Relaxed surfaces of SbSeBr (P321)

Miller indices refer to the conventional cell with roughly a = 10.7 Å, c = 13.5 Å. A slab's termination, or an adsorbate's site, needn't be the most stable one. Unless it was free, the lattice is the bulk crystal's, which may come from another functional.

A (0001) slab (14 Br, 14 Sb and 14 Se atoms), relaxed in r2SCAN+D4:
42
Lattice="10.6391 0 0 -5.3196 9.2137 0 0 0 24.5673" pbc="T T F"
Se 4.545 0.88 7.159
Se 0.762 2.211 7.153
Se 7.605 3.496 7.159
Se 3.809 4.838 7.159
Se 0 6.142 7.17
Se -3.786 7.448 7.153
Se 3.024 8.768 7.153
Sb 0 0 8.66
Sb 6.833 1.317 8.688
Sb 3.043 2.638 8.688
Sb -0.756 3.948 8.697
Sb 6.082 5.259 8.688
Sb 2.278 6.585 8.697
Sb -1.522 7.894 8.697
Br 2.26 0.465 10.558
Br 9.107 1.725 10.558
Br 5.32 3.071 10.599
Br 1.507 4.389 10.597
Br -2.272 5.714 10.597
Br 4.592 7.024 10.558
Br 0.765 8.324 10.597
Br 6.084 0.89 13.971
Br -0.728 2.19 14.009
Br 3.048 3.5 13.971
Br 6.827 4.824 13.971
Br 0 6.142 13.969
Br 3.787 7.489 14.009
Br -3.06 8.749 14.009
Sb 0 0 15.908
Sb 3.797 1.32 15.87
Sb 7.598 2.629 15.87
Sb 0.763 3.955 15.88
Sb 4.564 5.266 15.87
Sb -2.276 6.576 15.88
Sb 1.513 7.897 15.88
Se 8.343 0.445 17.415
Se 1.534 1.766 17.415
Se 5.32 3.071 17.398
Se -1.51 4.376 17.409
Se 2.285 5.718 17.409
Se 6.082 7.003 17.415
Se -0.775 8.334 17.409

A (0001) slab (14 Br, 14 Sb and 14 Se atoms), relaxed in r2SCAN+D4:
42
Lattice="10.6391 0 0 -5.3196 9.2137 0 0 0 24.5595" pbc="T T F"
Br 6.11 0.883 7.154
Br -0.749 2.212 7.158
Br 3.029 3.481 7.154
Br 6.82 4.85 7.154
Br 0 6.142 7.176
Br 3.779 7.46 7.158
Br -3.03 8.756 7.158
Sb 0 0 9.009
Sb 3.808 1.316 9.05
Sb 7.595 2.64 9.05
Sb 4.555 5.258 9.05
Sb 0.762 3.955 9.073
Sb -2.276 6.577 9.073
Sb 1.514 7.896 9.073
Se 8.371 0.469 10.561
Se 1.541 1.73 10.561
Se 5.32 3.071 10.598
Se -1.507 4.382 10.608
Se 2.278 5.718 10.608
Se 6.047 7.015 10.561
Se -0.772 8.328 10.608
Se 4.548 0.886 13.952
Se 0.728 2.199 13.998
Se 7.598 3.496 13.952
Se 3.813 4.832 13.952
Se 0 6.142 13.962
Se -3.779 7.484 13.998
Se 3.051 8.745 13.998
Sb 6.833 1.317 15.486
Sb 3.044 2.637 15.486
Sb -0.764 3.956 15.51
Sb 6.081 5.259 15.486
Sb 2.276 6.574 15.51
Sb -1.511 7.897 15.51
Sb 0 0 15.551
Br 2.29 0.458 17.402
Br 9.098 1.754 17.402
Br 5.32 3.071 17.383
Br 1.5 4.364 17.405
Br -2.29 5.732 17.405
Br 4.571 7.002 17.402
Br 0.79 8.331 17.405
